Relaxed structures: I41/amd Mo2N(001) on P-62m TaN(11-20)

3 cells of Mo2N(001) on 2 of TaN(11-20), with [110] along [0001]; the film is strained by −0.4% and −3.5% in the plane and +4.3% along its normal. The learned potential PET-MAD placed the film on the substrate, for up to three pairs of terminations. DFT then relaxed up to 6 Å on each side of the interface, with the rest of the substrate held and the rest of the film rigid, and the same atoms of each slab alone.

The interface (36 Mo, 48 N and 30 Ta atoms), relaxed in r2SCAN+rVV10:
114
Lattice="-5.81 0 0 -2.905 -8.9941 0 0 0 38.4" pbc="T T F"
Ta -5.809 -8.982 7.29
Ta -2.904 -8.982 7.29
N -5.808 -4.482 7.545
N -2.903 -4.482 7.545
Ta -7.26 -5.995 7.645
Ta -4.355 -5.995 7.645
Ta -4.358 -2.973 7.637
Ta -1.453 -2.973 7.637
N -5.807 -7.386 8.485
N -2.902 -7.386 8.485
N -5.81 -1.587 8.481
N -2.905 -1.587 8.481
Ta -5.81 -4.496 9.922
Ta -2.905 -4.496 9.922
Ta -7.26 -7.5 10.084
Ta -4.355 -7.5 10.084
Ta -4.355 -1.488 10.084
Ta -1.45 -1.488 10.084
N -5.809 -8.991 10.647
N -2.904 -8.991 10.647
N -5.809 -6.209 11.031
N -2.905 -6.209 11.031
N -5.808 -2.783 11.028
N -2.903 -2.783 11.028
Ta -7.262 -5.996 12.645
Ta -4.357 -5.996 12.645
Ta -4.357 -2.998 12.645
Ta -1.452 -2.998 12.645
Ta -2.905 0 12.645
Ta 0 0 12.645
N -5.81 -4.497 13.202
N -2.905 -4.497 13.202
N -5.81 -7.228 13.664
N -2.905 -7.228 13.664
N -5.81 -1.766 13.664
N -2.905 -1.766 13.664
Ta -7.263 -7.481 15.24
Ta -4.359 -7.475 15.235
Ta -5.81 -4.498 15.248
Ta -2.905 -4.498 15.25
Ta -4.358 -1.514 15.239
Ta -1.452 -1.52 15.235
N -2.898 -0.002 15.741
N -0.007 0.001 15.741
N -2.908 -6.25 16.278
N -5.808 -6.248 16.274
N -5.812 -2.748 16.274
N -2.902 -2.746 16.277
Ta -2.92 -8.987 17.761
Ta -2.891 -0.011 17.761
Ta -7.266 -6.009 17.888
Ta -4.359 -6.02 17.879
Ta -4.355 -2.989 17.887
Ta -1.452 -2.978 17.878
N -5.811 -4.499 18.511
N -2.906 -4.499 18.507
N -5.821 -7.269 18.698
N -2.901 -7.266 18.731
N -5.801 -1.73 18.699
N -2.91 -1.733 18.732
N -4.363 -5.988 20.563
N -1.45 -3.011 20.564
N -4.359 -0.003 20.567
Mo -5.809 -7.496 20.718
Mo -5.81 -4.499 20.747
Mo -2.906 -4.5 20.68
Mo -5.812 -1.504 20.719
Mo -2.908 -7.482 20.795
Mo -2.902 -1.517 20.796
Mo -7.256 -5.995 22.487
Mo -4.363 -3.002 22.487
Mo -1.452 -0.002 22.512
Mo -4.365 -5.987 22.664
Mo -1.45 -3.016 22.665
Mo -4.36 -0.005 22.682
N -2.909 -4.502 22.846
N -5.81 -7.499 22.871
N -5.816 -1.505 22.871
N -7.266 -6.002 24.633
N -4.357 -3.006 24.632
N -1.454 -0.007 24.642
Mo -2.909 -7.499 24.804
Mo -5.816 -4.5 24.801
Mo -2.912 -1.501 24.804
Mo -5.814 -7.505 24.949
Mo -2.909 -4.507 24.942
Mo -5.814 -1.508 24.948
Mo -4.361 -6.002 26.677
Mo -1.456 -3.004 26.677
Mo -4.361 -0.006 26.677
Mo -7.256 -6.013 26.758
Mo -4.351 -3.015 26.758
Mo -1.446 -0.017 26.758
N -2.911 -7.504 26.937
N -5.816 -4.506 26.937
N -2.911 -1.508 26.937
N -4.372 -6.003 28.79
N -1.467 -3.006 28.79
N -4.372 -0.007 28.79
Mo -5.839 -7.482 28.931
Mo -2.934 -4.484 28.931
Mo -5.839 -1.486 28.931
Mo -2.901 -7.501 29.061
Mo -5.806 -4.503 29.061
Mo -2.901 -1.505 29.061
Mo -4.373 -8.975 30.794
Mo -4.29 -6.056 30.812
Mo -7.278 -5.977 30.794
Mo -1.385 -3.058 30.812
Mo -4.373 -2.979 30.794
Mo -4.29 -0.06 30.812
N -5.84 -7.462 31.14
N -2.935 -4.464 31.14
N -5.84 -1.466 31.14

The strained slab of I41/amd Mo2N(001) alone (36 Mo and 18 N atoms), relaxed in r2SCAN+rVV10:
54
Lattice="-5.81 0 0 -2.905 -8.9941 0 0 0 24" pbc="T T F"
N -4.362 -6.003 6.631
N -1.457 -3.005 6.632
N -4.362 -0.007 6.631
Mo -5.817 -7.498 6.957
Mo -2.911 -7.503 7.018
Mo -5.816 -4.505 7.018
Mo -2.912 -4.501 6.957
Mo -5.817 -1.502 6.957
Mo -2.911 -1.507 7.018
Mo -7.266 -6.001 8.684
Mo -4.361 -3.003 8.684
Mo -1.456 -0.005 8.684
Mo -4.364 -6.005 8.839
Mo -1.459 -3.007 8.839
Mo -4.364 -0.009 8.839
N -5.818 -7.504 8.999
N -2.913 -4.506 8.999
N -5.818 -1.508 8.999
N -7.268 -6.007 10.837
N -4.363 -3.009 10.837
N -1.458 -0.011 10.837
Mo -2.916 -7.5 11.002
Mo -5.821 -4.502 11.002
Mo -2.916 -1.504 11.002
Mo -5.819 -7.509 11.146
Mo -2.914 -4.51 11.146
Mo -5.819 -1.512 11.146
Mo -4.366 -6.005 12.877
Mo -1.461 -3.007 12.877
Mo -4.366 -0.009 12.877
Mo -7.261 -6.016 12.957
Mo -4.356 -3.018 12.957
Mo -1.451 -0.02 12.957
N -2.916 -7.507 13.136
N -5.821 -4.509 13.136
N -2.916 -1.511 13.136
N -4.377 -6.007 14.989
N -1.472 -3.009 14.989
N -4.377 -0.011 14.989
Mo -5.843 -7.486 15.131
Mo -2.939 -4.488 15.131
Mo -5.843 -1.49 15.131
Mo -2.906 -7.505 15.261
Mo -5.811 -4.507 15.261
Mo -2.906 -1.509 15.261
Mo -4.378 -8.978 16.994
Mo -4.295 -6.059 17.012
Mo -7.283 -5.98 16.994
Mo -1.39 -3.061 17.012
Mo -4.378 -2.982 16.994
Mo -4.295 -0.063 17.012
N -5.845 -7.465 17.34
N -2.94 -4.467 17.34
N -5.845 -1.469 17.34
